Relaxed surfaces of SrH2TeSbO7F (P21/c)

Miller indices refer to the conventional cell with roughly a = 5.1 Å, b = 15.0 Å, c = 8.5 Å, beta = 91.5°. A slab's termination, or an adsorbate's site, needn't be the most stable one. Unless it was free, the lattice is the bulk crystal's, which may come from another functional.

A (011) slab (8 F, 16 H, 56 O, 8 Sb, 8 Sr and 8 Te atoms), relaxed in r2SCAN:
104
Lattice="5.1286 0 0 0.0912 17.0157 0 0 0 30.164" pbc="T T F"
H 4.513 4.786 7.59
O 0.448 15.123 7.73
O 2.959 16.095 7.869
O 0.583 0.701 8.215
F 3.228 2.893 8.288
O 4.53 5.226 8.448
H 0.779 1.474 8.778
Sb 3.981 14.701 8.755
H 3.711 12.256 8.941
O 4.518 12.863 8.864
Te 1.418 16.181 9.048
F 2.659 11.27 9.208
Sr 1.005 6.944 9.482
O 2.262 14.419 9.662
Sb 3.84 3.893 9.773
H 3.872 10.591 9.76
O 0.349 2.814 9.959
O 2.16 4.895 10.037
O 3.29 7.869 9.983
O 4.93 15.674 10.143
O 4.653 10.219 10.294
O 1.996 0.058 10.493
Sr 1.25 12.318 10.821
O 2.901 2.743 11.122
O 4.808 4.918 11.199
Te 1.276 3.748 11.42
Te 3.84 8.891 11.416
O 0.342 7.814 11.588
Sr 3.978 0.376 11.85
O 2.24 9.93 11.777
O 3.476 12.675 12.04
O 0.434 2.392 12.506
O 0.524 14.146 12.675
O 2.998 7.724 12.77
O 1.784 4.744 12.86
O 4.781 9.773 12.95
Sb 1.32 8.72 13.068
O 3.158 15.295 13.196
H 0.559 2.57 13.475
Te 4.013 13.542 13.551
H 4.664 11.201 13.704
O 0.782 16.785 13.651
Sr 3.993 5.48 13.784
H 1.131 0.479 14.142
Sb 1.466 15.041 14.178
F 3.144 1.202 14.279
O 0.648 7.385 14.294
O 4.818 11.96 14.322
F 1.991 9.847 14.518
O 2.421 13.353 14.667
H 4.135 9.597 15.005
O 0.277 2.586 15.082
O 4.942 14.43 15.082
H 1.085 7.418 15.159
O 2.799 3.663 15.497
F 3.228 7.169 15.646
O 0.402 5.056 15.842
O 4.572 9.63 15.87
F 2.076 15.814 15.885
Sb 3.754 1.974 15.986
H 4.089 16.537 16.022
Sr 1.227 11.536 16.38
O 4.438 0.231 16.513
H 0.555 5.814 16.46
Te 1.207 3.474 16.613
H 4.661 14.445 16.689
O 2.062 1.721 16.968
Sb 3.9 8.296 17.096
O 0.439 7.243 17.214
O 3.436 12.272 17.304
O 2.222 9.292 17.394
O 4.695 2.869 17.489
O 4.786 14.623 17.658
O 1.744 4.34 18.124
Sr 1.241 16.64 18.314
O 2.98 7.085 18.387
O 4.877 9.202 18.576
Te 1.38 8.125 18.748
Te 3.944 13.268 18.744
O 0.412 12.098 18.965
O 2.319 14.273 19.042
Sr 3.97 4.697 19.343
O 3.224 16.958 19.671
O 0.566 6.796 19.87
O 0.29 1.342 20.021
O 3.059 12.121 20.127
O 1.93 9.146 20.181
O 4.871 14.202 20.205
H 1.348 6.425 20.404
Sb 1.38 13.122 20.391
O 2.958 2.597 20.502
Sr 4.215 10.072 20.682
F 2.561 5.745 20.956
Te 3.802 0.835 21.116
H 1.509 4.76 21.223
O 0.702 4.153 21.3
Sb 1.239 2.315 21.409
H 4.441 15.542 21.386
O 0.69 11.79 21.716
F 1.992 14.123 21.876
O 4.636 16.315 21.95
O 2.261 0.92 22.295
O 4.771 1.893 22.434
H 0.706 12.23 22.574

A (13-1) slab (16 F, 32 H, 112 O, 16 Sb, 16 Sr and 16 Te atoms), relaxed in r2SCAN with the first 104 atoms held:
208
Lattice="9.9875 0 0 1.9463 19.7255 0 0 0 30.2134" pbc="T T F"
O 6.799 0.726 11.841
F 2.097 7.699 12.1
H 2.054 18.292 12.145
O 4.36 5.017 12.218
O 10.306 5.587 12.194
O 11.145 18.517 12.435
O 8.189 7.461 12.627
Sb 10.173 7.548 12.558
O 4.162 9.947 12.562
O 5.972 12.161 12.58
O 7.398 17.321 12.63
H 3.503 5.026 12.717
Sb 5.415 17.263 12.725
Sr 2.83 1.637 12.912
O 6.653 3.051 12.864
Te 4.206 11.903 12.928
O 9.626 15.818 12.909
F 3.503 16.825 12.927
O 2.218 11.814 13.014
O 10.172 9.413 13.11
Te 7.86 15.502 13.206
H 1.081 9.726 13.3
Sr 8.131 11.116 13.343
O 5.872 15.427 13.304
O 0.707 3.094 13.432
H 9.837 2.597 13.481
O 3.92 13.724 13.516
H 4.777 14.221 13.467
O 8.742 1.391 13.644
Sr 6.483 5.702 13.605
H 3.546 7.091 13.648
Te 6.755 1.316 13.742
O 4.442 7.405 13.838
O 2.408 5.004 13.933
O 4.989 0.999 14.038
Te 10.408 4.915 14.019
Sr 1.797 15.181 14.036
F 3.07 19.718 14.02
O 7.961 13.767 14.084
H 11.111 11.792 14.231
Sb 11.146 19.281 14.223
O 6.425 9.357 14.321
O 9.162 19.223 14.318
O 8.642 4.657 14.368
O 10.452 6.871 14.386
Sb 4.441 9.27 14.39
O 5.415 18.026 14.513
O 10.254 11.8 14.73
F 2.53 9.119 14.847
O 4.308 11.231 14.754
H 4.519 18.251 14.803
O 7.815 16.092 15.107
O 11.425 17.543 15.107
F 4.777 4.791 15.366
H 4.735 15.384 15.411
O 7.041 2.11 15.483
O 2.999 2.679 15.46
O 3.838 15.61 15.7
Sb 2.866 4.64 15.824
O 6.842 7.039 15.827
O 8.652 9.253 15.846
O 0.882 4.553 15.892
O 10.079 14.413 15.896
H 6.183 2.119 15.982
Sb 8.095 14.355 15.99
O 9.333 0.144 16.129
Te 6.886 8.995 16.194
O 2.318 12.911 16.175
F 6.184 13.918 16.193
Sr 7.456 18.454 16.178
O 4.899 8.907 16.28
O 2.865 6.505 16.375
Te 10.54 12.594 16.472
H 3.761 6.819 16.566
Sr 0.824 8.208 16.609
O 8.552 12.519 16.57
O 3.387 0.186 16.698
H 7.458 11.313 16.733
H 4.476 19.415 16.746
O 6.601 10.817 16.781
Sr 9.164 2.795 16.87
H 6.226 4.184 16.913
O 3.381 18.209 16.909
Te 11.381 18.134 17.007
O 7.122 4.497 17.104
O 5.089 2.096 17.199
Te 3.101 2.008 17.285
O 10.642 10.859 17.35
Sr 4.477 12.274 17.301
F 5.75 16.81 17.286
O 9.615 17.817 17.304
H 3.804 8.884 17.497
Sb 3.839 16.373 17.489
O 1.335 1.749 17.633
O 9.106 6.449 17.587
O 1.855 16.315 17.583
O 3.145 3.964 17.652
Sb 7.122 6.362 17.655
O 8.096 15.118 17.779
O 6.988 8.324 18.019
O 2.947 8.893 17.996
F 5.21 6.211 18.113
H 7.199 15.344 18.068
O 10.496 13.185 18.372
F 7.858 10.762 7.715
H 5.983 17.708 7.768
O 5.1 17.631 8.157
O 0.408 2.1 8.678
O 7.563 8.44 8.935
H 7.664 1.332 9.065
O 6.802 1.766 9.149
O 5.095 10.057 9.214
O 3.035 14.919 9.215
Sb 6.908 10.306 9.292
O 2.853 0.558 9.423
O 3.712 5.664 9.437
H 7.857 12.592 9.35
O 11.218 12.876 9.43
Sb 0.879 0.573 9.59
O 9.559 15.092 9.555
F 10.925 19.61 9.603
O 7.009 12.26 9.679
O 7.072 18.554 9.789
Sr 10.224 4.252 9.948
Te 11.333 14.815 9.893
O 3.247 18.392 9.863
Te 5.259 18.446 9.898
H 7.283 5.495 10.037
O 8.152 5.958 10.092
H 2.227 17.125 10.193
O 6.038 4.285 10.285
Sr 5.257 14.135 10.317
Te 4.078 4.25 10.515
Sr 3.928 8.389 10.459
H 10.933 9.827 10.487
O 1.824 10.239 10.529
O 11.397 16.662 10.502
Te 7.779 7.788 10.715
O 9.75 7.956 10.673
O 5.208 16.673 10.818
Sb 6.55 2.454 10.918
F 8.469 2.974 10.934
O 2.367 3.669 10.872
H 8.42 14.758 10.896
Sr 9.195 18.007 10.878
O 4.569 2.397 10.963
O 6.036 7.367 11.123
O 7.622 9.774 11.077
Sb 1.719 12.104 11.124
O 3.721 12.285 11.062
O 0.777 1.13 11.444
O 7.585 14.72 11.432
O 1.584 14.088 11.647
H 9.85 1.243 11.744
F 9.833 11.888 11.667
O 5.134 18.992 11.833
O 4.119 14.644 18.381
F 7.461 2.023 18.547
H 7.445 12.667 18.47
O 7.669 19.547 18.566
O 6.53 12.781 18.769
O 11.656 18.916 18.782
Sb 5.588 1.807 19.09
O 9.672 4.136 19.137
O 1.271 6.543 19.091
O 3.587 1.625 19.151
O 4.94 10.241 19.341
F 8.825 10.936 19.279
O 2.738 11.513 19.25
Sb 10.745 11.456 19.295
Sr 10.046 15.629 19.336
H 10.821 18.877 19.317
O 4.045 16.963 19.395
O 7.544 5.955 19.54
Te 9.516 6.122 19.498
O 5.484 3.671 19.685
H 6.362 4.084 19.726
Te 3.229 9.66 19.699
O 7.844 16.974 19.711
Sr 3.379 5.521 19.754
O 1.269 9.625 19.929
Sr 3.997 19.5 19.896
H 7.026 16.51 20.02
O 9.143 7.952 20.121
H 10.011 8.415 20.176
Sr 7.071 9.658 20.265
Te 3.994 15.19 20.316
Te 7.908 18.821 20.321
O 2.181 15.082 20.424
O 6.006 15.244 20.35
O 0.298 1.65 20.534
Sb 6.428 13.337 20.624
F 8.316 14.026 20.61
O 9.682 18.543 20.658
O 6.077 1.035 20.784
O 3.595 8.247 20.776
O 4.454 13.352 20.79
H 9.437 1.318 20.863
Sb 0.399 3.604 20.921
O 2.212 3.853 21
O 6.219 18.717 20.999
O 10.493 12.144 21.064
H 9.63 12.578 21.149
O 9.732 5.471 21.279
O 6.899 11.81 21.536
O 4.153 16.004 22.057
H 3.27 15.927 22.445
F 9.437 3.148 22.498

A (102) slab (16 F, 32 H, 112 O, 16 Sb, 16 Sr and 16 Te atoms), relaxed in r2SCAN:
208
Lattice="13.2608 0 0 0 14.732 0 0 0 28.296" pbc="T T F"
F 8.091 8.721 7.737
F 1.461 13.377 7.737
O 7.097 2.048 7.832
O 0.466 5.318 7.832
O 12.185 2.87 8.135
O 5.554 4.496 8.135
O 13.068 9.343 8.241
O 6.437 12.755 8.241
O 12.009 0.058 8.252
O 5.378 7.308 8.252
H 5.006 8.178 8.466
H 11.636 13.92 8.466
Sb 11.015 1.611 8.819
Sr 4.687 1.98 8.798
O 9.683 3.115 8.844
O 3.053 4.251 8.844
Sr 11.317 5.386 8.798
Sb 4.385 5.755 8.819
H 0.789 0.652 8.918
H 7.42 6.714 8.918
O 5.142 10.351 8.865
O 11.773 11.747 8.865
O 10.66 8.054 8.973
O 4.03 14.044 8.973
O 9.323 0.631 9.116
H 0.028 3.153 9.087
H 6.659 4.213 9.087
O 2.692 6.735 9.116
Te 11.599 9.842 9.189
O 9.728 10.372 9.22
O 3.097 11.726 9.22
Te 4.968 12.256 9.189
H 5.979 10.064 9.305
H 12.61 12.034 9.305
Te 8.055 2.218 9.356
Te 1.425 5.148 9.356
Sb 8.816 8.597 9.487
Sb 2.186 13.501 9.487
O 1.477 0.597 9.604
O 8.107 6.769 9.604
O 0.633 3.461 9.863
O 7.263 3.905 9.863
Sr 1.758 9.268 9.878
Sr 8.389 12.83 9.878
O 6.69 1.056 10.207
O 0.059 6.31 10.207
O 7.274 9.599 10.261
O 0.643 12.499 10.261
F 11.622 1.626 10.675
F 4.992 5.74 10.675
O 12.187 9.641 10.889
O 5.556 12.457 10.889
O 3.725 2.174 11.037
O 10.355 5.192 11.037
F 4.082 8.769 11.129
F 10.712 13.329 11.129
O 8.661 2.214 11.278
O 2.031 5.152 11.278
O 9.237 8.587 11.458
O 2.606 13.511 11.458
O 1.796 10.792 11.865
O 8.426 11.306 11.865
Sr 0.687 1.976 12.006
Sr 7.317 5.39 12.006
O 1.36 7.905 12.004
O 7.99 14.193 12.004
Sb 7.162 1.222 12.112
Sb 0.532 6.144 12.112
H 10.533 0.877 12.177
H 9.786 3.059 12.239
H 3.156 4.307 12.239
H 3.903 6.489 12.177
Te 7.691 9.536 12.192
Te 1.06 12.562 12.192
O 6.632 7.851 12.326
O 0.001 14.247 12.326
O 6.152 2.936 12.396
O 12.782 4.43 12.396
O 5.943 10.274 12.637
O 12.573 11.824 12.637
O 5.407 0.532 12.704
Te 4.374 2.224 12.742
Te 11.004 5.142 12.742
O 12.037 6.834 12.704
H 2.249 10.453 12.676
H 8.88 11.645 12.676
H 1.695 8.221 12.855
Sb 4.899 8.614 12.902
Sb 11.53 13.484 12.902
H 8.326 13.877 12.855
O 10.688 0.499 13.056
O 10.245 3.383 13.053
O 3.614 3.983 13.053
O 4.058 6.867 13.056
Sr 11.171 9.274 13.116
Sr 4.541 12.824 13.116
O 2.812 1.256 13.427
O 9.443 6.11 13.427
O 3.354 9.65 13.61
O 9.985 12.448 13.61
F 7.947 1.467 13.884
F 1.317 5.899 13.884
O 8.422 9.472 13.872
O 1.791 12.626 13.872
O 12.936 2.106 14.424
O 6.305 5.26 14.424
F 0.149 8.833 14.412
F 6.78 13.265 14.412
O 4.742 2.284 14.686
O 11.372 5.082 14.686
O 5.284 8.622 14.869
O 11.914 13.476 14.869
Sr 10.186 1.908 15.18
Sr 3.555 5.458 15.18
O 10.669 7.865 15.24
O 11.112 10.749 15.243
O 4.482 11.349 15.243
O 4.038 14.233 15.24
H 6.401 0.855 15.441
Sb 3.197 1.248 15.394
Sb 9.827 6.118 15.394
H 13.031 6.511 15.441
H 5.847 3.087 15.62
H 12.478 4.279 15.62
O 2.69 7.898 15.592
Te 3.723 9.59 15.554
Te 10.353 12.508 15.554
O 9.32 14.2 15.592
O 2.153 2.908 15.659
O 8.784 4.458 15.659
O 1.945 10.302 15.9
O 8.575 11.796 15.9
O 1.465 0.485 15.97
O 8.095 6.881 15.97
Te 0.406 2.17 16.104
Te 7.036 5.196 16.104
H 10.824 8.243 16.119
H 11.571 10.425 16.057
H 4.941 11.673 16.057
H 4.193 13.855 16.119
Sb 0.934 8.588 16.184
Sb 7.565 13.51 16.184
O 6.736 0.539 16.292
O 0.106 6.827 16.292
Sr 7.41 9.342 16.29
Sr 0.779 12.756 16.29
O 6.301 3.426 16.431
O 12.931 3.94 16.431
O 12.121 1.221 16.838
O 5.49 6.145 16.838
O 12.696 9.58 17.018
O 6.066 12.518 17.018
F 4.015 1.403 17.167
F 10.645 5.963 17.167
O 4.371 9.54 17.259
O 11.002 12.558 17.259
O 9.17 2.275 17.407
O 2.54 5.091 17.407
F 9.735 8.992 17.621
F 3.104 13.106 17.621
O 0.823 2.233 18.035
O 7.453 5.133 18.035
O 1.407 8.422 18.089
O 8.037 13.676 18.089
Sr 6.338 1.902 18.418
Sr 12.968 5.464 18.418
O 7.464 10.827 18.433
O 0.833 11.271 18.433
O 6.619 7.963 18.692
O 13.25 14.135 18.692
Sb 12.541 1.231 18.809
Sb 5.911 6.135 18.809
Te 0.041 9.584 18.94
Te 6.672 12.514 18.94
H 2.117 2.698 18.991
H 8.747 4.668 18.991
Te 9.758 2.476 19.107
O 11.63 3.006 19.076
O 4.999 4.36 19.076
Te 3.128 4.89 19.107
O 12.034 7.997 19.18
H 8.068 10.519 19.209
H 1.437 11.579 19.209
O 5.404 14.101 19.18
O 10.697 0.688 19.323
O 4.066 6.678 19.323
O 2.954 2.985 19.431
O 9.585 4.381 19.431
H 7.307 8.018 19.378
H 0.677 14.08 19.378
Sb 10.342 8.977 19.477
Sr 3.41 9.346 19.498
O 11.674 10.481 19.452
O 5.043 11.617 19.452
Sr 10.04 12.752 19.498
Sb 3.711 13.121 19.477
H 3.09 0.812 19.83
H 9.721 6.554 19.83
O 9.348 7.424 20.044
O 2.718 14.674 20.044
O 8.289 1.977 20.055
O 1.659 5.389 20.055
O 9.172 10.236 20.161
O 2.542 11.862 20.161
O 1 9.414 20.464
O 7.63 12.684 20.464
F 0.005 1.355 20.559
F 6.635 6.011 20.559

A (001) slab (8 F, 16 H, 56 O, 8 Sb, 8 Sr and 8 Te atoms), relaxed in r2SCAN:
104
Lattice="5.1286 0 0 0 14.732 0 0 0 33.4592" pbc="T T F"
O 3.322 12.496 7.657
F 3.245 5.897 8.044
H 4.762 10.616 8.151
H 4.454 7.91 8.501
O 0.404 13.648 9.001
O 4.845 10.744 9.107
Te 3.967 12.529 9.316
O 4.566 7.771 9.449
O 0.308 4.913 9.469
Sb 3.824 5.981 9.852
O 3.079 14.236 10.017
Sr 3.943 1.877 10.243
O 2.836 4.267 10.331
O 2.4 11.78 10.279
O 2.138 6.727 10.579
Sb 1.403 13.448 10.671
Sr 1.162 9.3 10.781
O 4.904 12.416 11.117
O 0.749 0.519 11.183
Te 1.253 5.058 11.176
O 0.502 3.266 11.452
O 4.734 6.019 11.645
O 3.423 9.5 11.898
H 1.051 0.763 12.069
H 0.656 2.983 12.385
F 3.15 1.475 12.478
H 4.646 11.688 12.496
F 2.009 13.299 12.576
O 1.825 5.117 12.909
O 0.481 8.616 13.191
H 3.929 13.822 13.151
O 4.752 11.353 13.436
Te 3.966 9.599 13.633
O 0.309 2.222 13.836
O 4.49 14.244 13.82
Sr 3.991 5.435 14.109
O 3.121 7.902 14.249
Sb 3.789 1.251 14.34
O 2.367 10.317 14.478
O 2.842 2.965 14.733
Sb 1.423 8.619 14.946
O 2.091 0.544 15.027
Sr 1.224 12.753 14.965
O 0.715 6.861 15.385
O 4.909 9.628 15.391
Te 1.243 2.264 15.589
O 0.441 4.02 15.709
O 4.733 1.291 16.075
H 1.181 6.476 16.141
O 3.428 12.491 16.138
H 0.547 4.362 16.635
F 3.188 5.905 16.651
F 2.032 8.827 16.808
H 4.673 10.37 16.825
O 1.792 2.241 17.321
H 4.039 8.256 17.318
O 0.486 13.441 17.384
O 4.779 10.712 17.75
Te 3.977 12.468 17.87
O 0.311 5.104 18.069
O 4.505 7.871 18.075
O 3.129 14.188 18.432
Sr 3.996 1.979 18.494
Sb 3.797 6.113 18.513
O 2.378 11.767 18.726
O 2.853 4.415 18.981
Sb 1.431 13.481 19.119
O 2.099 6.83 19.21
Sr 1.229 9.297 19.35
O 0.73 0.488 19.639
O 4.911 12.51 19.623
Te 1.253 5.133 19.826
O 0.468 3.379 20.023
H 1.291 0.91 20.308
O 4.739 6.116 20.268
O 3.395 9.615 20.55
F 3.211 1.433 20.884
H 0.574 3.044 20.963
F 2.07 13.257 20.982
H 4.564 11.749 21.074
H 4.169 13.969 21.39
O 1.797 5.232 21.562
O 0.486 8.713 21.814
O 4.718 11.466 22.007
O 0.316 2.316 22.343
Te 3.967 9.674 22.283
O 4.471 14.213 22.276
Sr 4.058 5.432 22.678
Sb 3.817 1.284 22.789
O 3.082 8.005 22.88
O 2.384 10.465 23.129
O 2.82 2.952 23.18
Sr 1.277 12.855 23.216
O 2.14 0.496 23.443
Sb 1.395 8.751 23.607
O 0.654 6.96 24.01
O 4.912 9.819 23.99
Te 1.252 2.203 24.143
O 0.375 3.988 24.352
O 4.816 1.084 24.458
H 0.766 6.822 24.958
H 0.458 4.116 25.309
F 1.975 8.835 25.415
O 1.898 2.236 25.802

A (130) slab (12 F, 24 H, 84 O, 12 Sb, 12 Sr and 12 Te atoms), relaxed in r2SCAN with the first 58 atoms held:
156
Lattice="8.5154 0 0 -0.1649 21.3009 0 0 0 25.9705" pbc="T T F"
O 1.262 4.535 11.119
O 2.863 11.156 11.177
O 1.659 13.609 11.175
O 6.581 15.1 11.249
O 5.378 17.553 11.247
H 7.947 2.332 11.323
O 7.144 2.873 11.305
O 6.249 7.771 11.414
O 3.669 6.48 11.611
H 4.661 12.673 11.619
Te 7.146 16.899 11.886
Te 5.407 6.119 12.01
H 3.964 17.935 11.978
O 3.04 18.259 12.136
O 2.434 1.848 12.239
O 5.465 12.631 12.159
O 0.368 16.485 12.229
F 8.39 0.43 12.348
O 4.96 4.258 12.442
Sr 6.724 10.294 12.422
O 0.648 11.297 12.379
O 1.991 8.773 12.46
Sr 5.774 20.834 12.528
O 7.176 5.452 12.636
O 7.298 18.695 12.591
F 4.022 14.929 12.66
Sb 1.741 0.128 12.903
Sb 5.889 14.362 12.938
H 8.222 18.838 12.922
H 0.074 6.167 13.049
Sb 2.406 10.643 13.033
Sb 6.719 3.576 13.068
F 4.274 10.075 13.31
O 1.12 19.553 13.335
Sr 2.521 4.171 13.443
O 0.998 6.31 13.38
Sr 1.571 14.711 13.549
O 6.305 16.232 13.511
O 3.335 20.747 13.528
F 0.071 3.274 13.622
O 7.648 13.708 13.592
O 6.027 1.856 13.731
O 7.927 8.52 13.742
O 5.255 6.745 13.834
O 2.831 12.373 13.812
H 4.332 7.07 13.992
Te 2.889 18.886 13.961
Te 1.149 8.106 14.085
H 3.634 12.332 14.351
O 4.626 18.525 14.36
H 0.513 1.372 14.647
O 2.047 17.234 14.557
O 1.317 0.831 14.666
O 2.918 7.452 14.724
O 1.714 9.905 14.722
O 6.636 11.396 14.795
O 5.433 13.849 14.794
O 7.034 20.469 14.852
O 5.92 0.48 7.665
O 7.28 6.476 7.831
O 6.266 18.975 7.761
H 8.154 6.067 7.911
O 5.889 11.414 7.916
O 3.459 9.857 8.328
H 4.152 0.368 8.387
O 2.106 5.499 8.449
H 4.586 16.104 8.382
O 0.305 14.894 8.512
O 0.124 20.146 8.484
O 3.218 0.591 8.596
F 8.361 3.832 8.645
O 5.521 16.26 8.572
Te 6.902 20.675 8.553
Te 5.246 9.883 8.655
F 3.662 14.265 8.686
O 4.978 7.879 8.812
O 1.777 12.445 8.907
Sr 6.668 13.762 8.91
O 7.071 9.178 9.067
Sr 5.993 2.883 9.194
F 3.855 18.425 9.181
Sb 1.704 3.95 9.349
Sb 1.839 14.382 9.378
Sb 5.778 18.028 9.378
Sb 6.71 7.256 9.496
H 0.015 9.819 9.46
O 7.526 0.92 9.648
H 8.491 1.115 9.608
O 1.317 2.037 9.716
O 3.496 3.184 9.792
Sr 2.541 7.784 9.762
O 0.915 9.938 9.87
O 2.425 16.155 10.004
O 7.587 17.477 10.048
Sr 1.45 18.585 10.037
O 6.071 19.912 10.103
O 5.983 5.536 10.197
F 0.072 7.038 10.154
O 7.817 12.144 10.288
Te 3.026 1.318 10.358
O 5.125 10.338 10.504
Te 1.071 11.743 10.529
H 3.198 16.093 10.584
H 4.189 10.663 10.668
O 4.777 1.074 10.83
O 1.994 20.973 10.982
H 0.681 5.312 11.096
H 7.615 19.693 14.874
O 6.302 4.032 14.989
O 3.683 2.63 15.141
H 4.107 14.342 15.302
H 5.097 8.912 15.386
Te 7.225 13.262 15.442
O 3.171 14.667 15.467
Te 5.434 2.386 15.612
O 0.478 12.861 15.682
F 8.224 17.967 15.816
O 2.312 19.469 15.773
O 2.225 5.093 15.868
Sr 6.845 6.42 15.933
O 0.708 7.528 15.922
O 5.87 8.85 15.967
O 7.381 15.067 16.101
O 4.964 0.52 16.179
Sr 5.754 17.221 16.209
O 7.143 1.667 16.255
O 0.934 2.784 16.323
H 8.484 2.589 16.362
H 8.28 15.185 16.511
Sb 1.585 17.749 16.474
Sb 2.518 6.977 16.592
Sb 6.456 10.623 16.593
Sb 6.592 21.055 16.622
Sr 2.468 0.821 16.776
F 4.44 6.58 16.79
O 1.224 15.827 16.903
Sr 1.628 11.243 17.06
O 6.518 12.56 17.064
O 3.318 17.125 17.158
F 4.634 10.74 17.285
Te 3.049 15.122 17.315
F -0.065 21.172 17.325
O 5.242 3.113 17.374
Te 1.394 4.329 17.417
O 2.774 8.745 17.399
O 8.171 4.859 17.487
O 7.991 10.111 17.458
O 6.19 19.506 17.521
H 4.308 3.336 17.584
H 3.709 8.901 17.588
O 4.837 15.148 17.642
O 2.406 13.591 18.055
O 1.016 18.529 18.14
H 0.142 18.938 18.06
O 2.029 6.03 18.209
O 2.541 3.224 18.306

A (112) slab (16 F, 32 H, 112 O, 16 Sb, 16 Sr and 16 Te atoms), relaxed in r2SCAN with the first 100 atoms held:
208
Lattice="13.2608 0 0 3.9317 15.0956 0 0 0 30.2623" pbc="T T F"
O 9.599 11.319 12.095
Te 15.507 10.138 12.236
O 16.229 11.933 12.232
O 11.911 7.281 12.389
H 9.41 8.693 12.38
O 10.431 14.045 12.396
O 7.63 2.484 12.534
O 4.063 6.476 12.491
Sb 12.73 9.025 12.654
O 13.732 10.753 12.749
H 10.087 10.815 12.795
O 15.844 14.73 12.831
O 12.661 2.439 12.871
F 9.112 6.203 12.921
Sr 5.93 9.678 12.863
Te 8.876 12.941 12.863
H 3.457 12.09 13.08
O 7.101 12.166 13.065
O 14.26 5.363 13.178
Sb 11.093 1.325 13.334
O 7.854 14.582 13.34
H 1.152 0.909 13.44
Sr 4.632 2.005 13.423
O 6.031 5.26 13.501
O 11.162 9.836 13.547
Sr 12.56 13.091 13.626
H 16.041 14.187 13.608
O 9.338 0.514 13.709
Sb 6.1 13.77 13.715
O 2.932 9.732 13.871
O 10.091 2.929 13.983
H 13.736 3.005 13.968
F 8.08 8.892 14.128
O 1.349 0.365 14.218
Te 8.316 2.154 14.185
Sr 11.263 5.418 14.186
O 4.531 12.657 14.178
O 3.461 4.343 14.299
H 7.105 4.28 14.253
Sb 4.462 6.07 14.395
O 9.563 12.612 14.515
O 13.129 8.62 14.558
O 6.762 1.051 14.653
H 7.782 6.402 14.668
O 5.282 7.814 14.659
O 0.963 3.163 14.817
Te 1.686 4.958 14.812
O 7.594 3.777 14.954
O 2.708 6.645 15.079
F 14.711 13.263 15.105
F 11.811 1.114 15.158
O 10.553 7.732 15.183
O 5.667 10.6 15.308
O 12.297 11.215 15.446
Te 11.575 9.419 15.45
O 7.979 6.563 15.603
H 5.479 7.975 15.594
O 6.499 13.327 15.61
O 3.698 1.765 15.748
O 13.392 5.758 15.705
Sb 8.798 8.307 15.868
O 9.8 10.035 15.963
H 6.156 10.097 16.009
O 11.912 14.012 16.045
O 8.73 1.721 16.084
F 5.18 5.485 16.135
Sr 15.259 8.959 16.077
Te 4.945 12.223 16.077
O 3.17 11.448 16.279
H 12.786 11.372 16.294
O 10.328 4.645 16.391
Sb 7.161 0.607 16.548
Sr 0.701 1.286 16.637
O 3.922 13.863 16.553
H 10.481 0.19 16.654
O 2.099 4.542 16.715
O 7.23 9.117 16.761
Sr 8.628 12.372 16.839
H 12.109 13.469 16.822
Sb 15.429 13.052 16.928
O 9.338 14.891 16.923
O 12.262 9.014 17.085
O 6.16 2.211 17.197
H 9.804 2.287 17.182
F 4.149 8.174 17.341
Te 4.384 1.436 17.399
Sr 7.331 4.699 17.399
O 13.86 11.938 17.392
O 14.61 14.742 17.431
H 3.174 3.562 17.467
O 12.79 3.624 17.513
Sb 13.792 5.352 17.608
O 5.631 11.894 17.728
O 9.198 7.901 17.771
O 2.83 0.332 17.866
H 3.85 5.684 17.882
O 14.611 7.096 17.873
O 10.293 2.444 18.03
Te 11.015 4.239 18.026
O 3.662 3.058 18.168
F 15.853 10.137 7.751
O 7.567 11.084 8.163
O 5.277 9.525 8.742
F 9.339 14.737 8.709
O 14.273 14.292 8.929
O 13.085 11.734 8.951
Te 6.101 11.224 9.237
H 2.327 0.201 9.336
O 2.976 7.85 9.282
O 2.734 1.081 9.397
O 11.059 3.146 9.408
H 3.823 7.34 9.367
Sb 3.425 9.749 9.399
H 13.849 11.27 9.371
O 6.214 13.175 9.431
O 4.213 11.658 9.464
Sr 9.432 10.691 9.811
O 11.016 12.869 9.784
Te 12.883 13.461 9.754
H 7.053 13.326 9.923
O 2.935 3.834 10.012
O 4.819 6.057 9.972
O 7.932 0.112 10.066
O 9.843 6.142 10.126
H 4.631 1.266 10.265
O 13.304 1.444 10.348
Sb 1.745 2.455 10.321
Sr 8.627 2.644 10.337
O 15.094 10.498 10.332
Sr 16.319 13.772 10.52
Sb 10.047 14.489 10.459
O 13.655 3.922 10.631
H 4.207 3.787 10.846
O 6.86 10.659 10.793
O 5.314 1.11 10.943
Te 12.039 2.924 10.915
O 8.516 13.299 10.927
O 7.371 5.03 10.977
H 10.768 5.021 11.049
Sr 2.034 6.114 11.011
F 11.919 9.573 10.964
Sb 8.464 6.717 11.191
O 10.67 1.616 11.449
O 9.134 8.574 11.449
O 3.878 9.47 11.363
O 13.551 13.257 11.421
H 11.432 7.249 11.544
O 4.921 3.836 11.578
Te 5.595 5.638 11.551
O 6.684 7.338 11.727
O 11.176 4.452 11.767
F 5.308 14.018 11.942
O 14.489 8.429 11.988
F 2.325 1.994 12.12
F 10.936 12.384 18.142
F 7.953 0.359 18.32
O 12.033 5.948 18.274
O 6.577 7.039 18.535
O 15.345 9.925 18.495
H 15.089 7.128 18.718
Te 7.666 8.739 18.712
O 8.34 10.541 18.684
O 12.971 1.12 18.841
O 4.127 5.803 18.813
O 15.852 12.761 18.813
O 9.383 4.907 18.899
Sb 4.797 7.66 19.071
H 2.493 9.356 19.213
O 4.745 1.079 19.335
F 1.341 4.804 19.298
Sr 11.226 8.263 19.251
O 5.889 9.347 19.285
Te 14.482 11.453 19.347
O 7.947 13.267 19.319
H 9.054 10.59 19.416
O 6.401 3.718 19.469
O 12.866 10.455 19.631
Sr 10.203 0.606 19.743
Sb 7.146 14.984 19.804
O 11.427 3.879 19.93
Sr 4.634 11.733 19.926
Sb 11.516 11.922 19.941
O 13.218 12.934 19.914
H 8.63 13.111 19.997
O 3.417 8.235 20.136
O 5.329 14.265 20.196
H 6.207 1.051 20.34
O 8.442 8.32 20.29
O 10.326 10.543 20.251
Te 0.378 0.916 20.508
O 2.245 1.508 20.478
Sr 3.828 3.686 20.451
O 7.047 1.202 20.832
O 9.048 2.719 20.798
H 12.673 3.107 20.891
Sb 9.835 4.628 20.863
H 9.438 7.037 20.895
O 15.462 11.231 20.854
O 10.527 13.296 20.865
H 10.934 14.176 20.927
Te 7.16 3.153 21.026
O 10.285 6.527 20.98
O 12.249 0.085 21.333
O 13.437 2.644 21.312
O 7.984 4.852 21.52
F 7.853 14.736 21.554
O 5.694 3.293 22.1
F 10.669 4.24 22.512
